Relaxed structures from a DFT study of interstitial F in amorphous In-Ga-Zn oxide (In:Ga:Zn = 1:3:6)

They can include metastable forms and reference structures, such as a clean host or a free molecule. Learned potentials proposed many of the starting structures, and made any amorphous part.

A periodic cell (FGa21In7O84Zn42, charge -1), relaxed in r2SCAN:
155
Lattice="12.4726 0 0 0 12.4726 0 0 0 12.4726" pbc="T T T"
Zn 1.9 2.061 0.139
O 5.928 6.011 0.141
O 7.064 8.598 0.068
O 11.926 5.698 0.166
O 2.685 5.867 0.171
O 5.707 11.501 0.215
Zn 9.568 11.927 0.323
Ga 2.492 9.311 0.374
O 8.144 0.843 0.532
Ga 10.011 6.264 0.539
Zn 12.1 8.858 0.565
Ga 8.823 8.946 0.718
O 11.717 10.804 0.661
O 3.491 0.905 0.808
O 11.099 2.466 1.009
O 7.381 3.713 1.33
Zn 12.028 0.7 1.524
In 9.064 2.578 1.494
O 4.697 3.684 1.477
Zn 2.986 4.712 1.636
Zn 6.935 12.258 1.602
O 1.537 3.317 1.658
O 8.654 7.24 1.723
Zn 6.62 7.294 1.716
In 12.055 4.335 1.809
O 9.999 4.881 1.824
Zn 2.27 11.596 1.922
O 9.105 10.179 2.031
Ga 4.332 1.967 2.053
O 1.914 9.591 2.08
O 10.314 0.058 2.165
O 11.485 8.769 2.368
Ga 10.937 10.578 2.381
O 5.924 1.235 2.514
Ga 6.154 4.321 2.528
O 1.041 0.39 2.674
O 5.287 8.427 2.695
O 0.516 6.122 2.886
O 6.699 11.046 3.029
Zn 9.054 5.94 3.214
O 6.477 5.96 3.22
O 3.554 5.234 3.424
Ga 5.189 10.102 3.385
O 3.63 11.122 3.449
Ga 12.042 7.567 3.549
In 1.178 2.231 3.603
O 8.521 1.854 3.709
O 3.392 1.986 3.669
O 11.858 3.428 3.725
Zn 8.14 9.939 3.704
Zn 4.787 6.909 3.826
Zn 2.321 9.152 3.88
Ga 6.686 1.807 4.093
Zn 2.014 6.139 4.124
O 11.09 10.997 4.147
In 9.809 0.167 4.258
O 5.97 3.529 4.265
O 10.642 6.675 4.385
Zn 3.881 0.245 4.539
Zn 3.969 3.674 4.541
O 8.681 4.618 4.596
O 3.167 7.65 4.743
O 7.949 8.403 4.787
O 0.575 8.541 4.797
Zn 11.711 5.049 4.861
Zn 9.76 3.034 5.042
O 5.527 10.019 5.293
O 8.419 11.369 5.284
O 5.731 0.846 5.366
Zn 12.035 10.063 5.48
O 1.236 2.147 5.636
In 7.04 5.302 5.576
Zn 9.566 7.703 5.626
O 0.871 5.754 5.72
O 5.707 6.924 5.767
Zn 6.621 11.65 5.827
O 10.417 1.287 5.87
Ga 6.524 8.589 6.035
O 3.477 4.263 6.252
O 3.232 12.256 6.35
O 10.866 4.081 6.359
Zn 1.361 0.436 6.494
O 10.541 9.161 6.5
F 2.342 9.625 6.48
Zn 3.93 7.293 6.577
Zn 1.113 7.677 6.551
Zn 4.139 10.462 6.717
Zn 12.236 2.823 6.765
Zn 8.996 10.373 6.82
O 0.196 11.348 6.773
Ga 1.914 4.861 6.97
O 8.66 6.507 6.971
Zn 4.687 0.769 7.228
Zn 11.101 0.081 7.324
O 6.532 4.411 7.356
Zn 4.766 3.772 7.538
Zn 9.806 5.106 7.522
O 4.757 8.772 7.548
O 7.589 9.155 7.458
O 2.532 6.52 7.649
O 5.708 11.629 7.66
O 12.461 1.314 7.916
O 0.339 8.629 8.05
Zn 1.334 10.52 8.144
O 0.998 3.899 8.215
Ga 11.112 9.388 8.314
O 10.092 11.144 8.318
O 4.34 2.119 8.403
Ga 8.252 7.695 8.396
O 9.839 8.262 9.122
Zn 6.332 5.173 9.153
O 10.267 4.767 9.298
Ga 4.362 8.774 9.33
In 1.126 1.857 9.524
Zn 2.943 5.855 9.507
O 7.067 6.92 9.515
O 2.651 9.617 9.454
Ga 6.011 11.606 9.473
O 4.415 4.509 9.565
Zn 12.218 4.713 9.604
O 1.296 12.115 9.605
Zn 1.022 8.35 9.906
O 7.499 0.069 9.974
Zn 9.236 11.688 10.038
Ga 4.324 2.72 10.135
O 1.039 6.204 10.147
O 4.131 7.204 10.164
O 11.923 9.787 10.171
O 5.669 9.881 10.17
O 4.459 12.36 10.271
O 7.222 3.959 10.421
Zn 2.867 11.317 10.438
O 12.228 3.034 10.582
Ga 9.039 4.341 10.596
O 2.666 2.368 10.831
Zn 10.185 9.068 10.812
O 10.594 0.208 11.107
Zn 7.632 1.634 11.178
In 0.041 11.546 11.287
O 9.349 2.724 11.447
Zn 7.254 6.866 11.42
O 5.559 2.113 11.471
Ga 11.13 1.989 11.598
O 8.907 5.843 11.632
O 9.029 10.373 11.677
Ga 4.77 0.464 11.991
Ga 1.047 6.319 12.011
O 1.156 8.229 12.027
Ga 5.716 9.772 12.048
Zn 4.279 6.837 12.053
O 0.368 0.972 12.19
Zn 6.313 4.08 12.195
O 2.121 11.024 12.239
O 10.359 8.066 12.437
O 4.189 8.811 12.458

A periodic cell (FGa21In7O84Zn42, charge -1), relaxed in HSE06:
155
Lattice="12.4726 0 0 0 12.4726 0 0 0 12.4726" pbc="T T T"
O 7.063 8.626 0.048
Zn 1.902 2.053 0.11
O 11.977 5.678 0.106
O 2.726 5.87 0.163
O 5.971 6.017 0.166
O 5.657 11.49 0.18
Zn 9.59 11.876 0.336
Ga 2.494 9.307 0.368
O 8.108 0.745 0.474
Ga 10.072 6.309 0.551
Zn 12.123 8.893 0.597
Ga 8.813 8.97 0.718
O 11.667 10.88 0.736
O 3.515 0.945 0.774
O 11.007 2.548 0.938
O 7.515 3.627 1.398
Zn 11.967 0.758 1.524
O 4.787 3.684 1.496
In 9.046 2.254 1.648
O 1.569 3.327 1.616
Zn 3.043 4.697 1.614
Zn 6.868 12.205 1.567
Zn 6.621 7.294 1.723
O 8.622 7.327 1.735
In 12.074 4.351 1.767
O 10.141 5.106 1.921
Zn 2.192 11.572 1.931
Ga 4.361 1.97 2.034
O 9.13 10.245 2.022
O 1.876 9.577 2.061
O 10.189 0.317 2.219
O 11.482 8.746 2.393
Ga 10.948 10.516 2.422
O 5.934 1.208 2.516
O 1.008 0.419 2.638
Ga 6.262 4.274 2.56
O 5.254 8.39 2.691
O 0.548 6.157 2.857
O 6.663 10.977 2.983
O 6.514 5.929 3.229
Zn 9.053 5.996 3.244
O 3.553 5.221 3.419
Ga 5.157 10.059 3.382
O 3.596 11.076 3.454
O 3.406 1.974 3.641
In 1.209 2.246 3.564
Ga 12.05 7.54 3.568
O 11.945 3.446 3.664
Zn 8.12 9.935 3.686
O 8.461 1.832 3.821
Zn 4.785 6.864 3.812
Zn 2.302 9.147 3.87
Ga 6.63 1.772 4.123
Zn 2.014 6.133 4.112
O 11.149 11.09 4.109
In 9.793 0.174 4.315
O 5.971 3.503 4.282
O 10.664 6.684 4.439
Zn 3.845 0.218 4.526
Zn 3.979 3.671 4.53
O 8.668 4.632 4.63
O 3.161 7.648 4.725
Zn 11.7 5.011 4.829
O 7.965 8.394 4.769
O 0.563 8.56 4.798
Zn 9.636 3.02 5.184
O 5.525 9.996 5.281
O 8.406 11.348 5.272
O 5.688 0.797 5.362
Zn 12.023 10.086 5.473
O 1.211 2.117 5.59
In 7.05 5.327 5.603
O 0.862 5.748 5.704
O 5.71 6.926 5.749
Zn 9.575 7.718 5.651
Zn 6.606 11.626 5.834
O 10.328 1.277 5.944
Ga 6.539 8.577 6.004
O 3.454 4.198 6.255
O 3.207 12.247 6.345
O 10.865 4.067 6.354
Zn 1.338 0.429 6.473
Zn 3.922 7.323 6.55
Zn 1.091 7.672 6.549
O 10.534 9.201 6.489
F 2.333 9.627 6.504
Zn 4.138 10.448 6.713
Zn 12.273 2.841 6.763
Zn 8.98 10.383 6.838
O 0.171 11.352 6.787
Ga 1.916 4.869 6.951
O 8.677 6.522 6.987
Zn 4.654 0.749 7.22
Zn 11.097 0.103 7.374
O 6.532 4.463 7.37
O 7.582 9.143 7.436
Zn 4.777 3.786 7.534
Zn 9.849 5.129 7.527
O 2.535 6.52 7.62
O 4.744 8.765 7.552
O 5.685 11.604 7.646
O 0.014 1.323 7.909
O 0.313 8.636 8.052
O 0.991 3.918 8.195
Zn 1.312 10.517 8.158
Ga 11.102 9.412 8.307
O 10.086 11.146 8.33
O 4.519 2.111 8.412
Ga 8.25 7.704 8.401
O 9.836 8.29 9.108
Zn 6.31 5.213 9.175
O 10.282 4.839 9.313
Ga 4.346 8.768 9.326
In 1.11 1.848 9.534
O 4.395 4.507 9.534
Zn 2.948 5.87 9.486
O 7.092 6.945 9.542
O 2.637 9.609 9.465
Ga 5.985 11.593 9.454
Zn 12.23 4.723 9.621
O 1.271 12.119 9.625
O 7.484 0.026 9.939
Zn 1.007 8.353 9.91
Ga 4.35 2.727 10.119
O 1.065 6.226 10.143
Zn 9.225 11.671 10.057
O 4.15 7.198 10.158
O 11.932 9.801 10.195
O 5.644 9.877 10.155
O 4.436 12.341 10.252
Zn 2.841 11.311 10.445
O 7.214 4.056 10.464
O 12.223 3.02 10.563
Ga 9.048 4.352 10.589
O 2.682 2.346 10.784
Zn 10.21 9.034 10.814
O 10.596 0.181 11.124
Zn 7.636 1.599 11.129
O 9.33 2.649 11.22
In 0.028 11.564 11.307
O 5.583 2.102 11.444
Zn 7.308 6.857 11.446
Ga 11.081 2.001 11.562
O 8.958 5.829 11.676
O 9.046 10.339 11.671
Ga 4.766 0.476 11.952
Ga 1.092 6.324 12.007
Zn 4.322 6.83 12.046
O 1.153 8.233 12.044
Ga 5.705 9.764 12.023
O 0.338 0.988 12.201
O 2.083 11.017 12.247
Zn 6.421 4.082 12.268
O 10.388 8.097 12.469
O 4.182 8.811 12.45
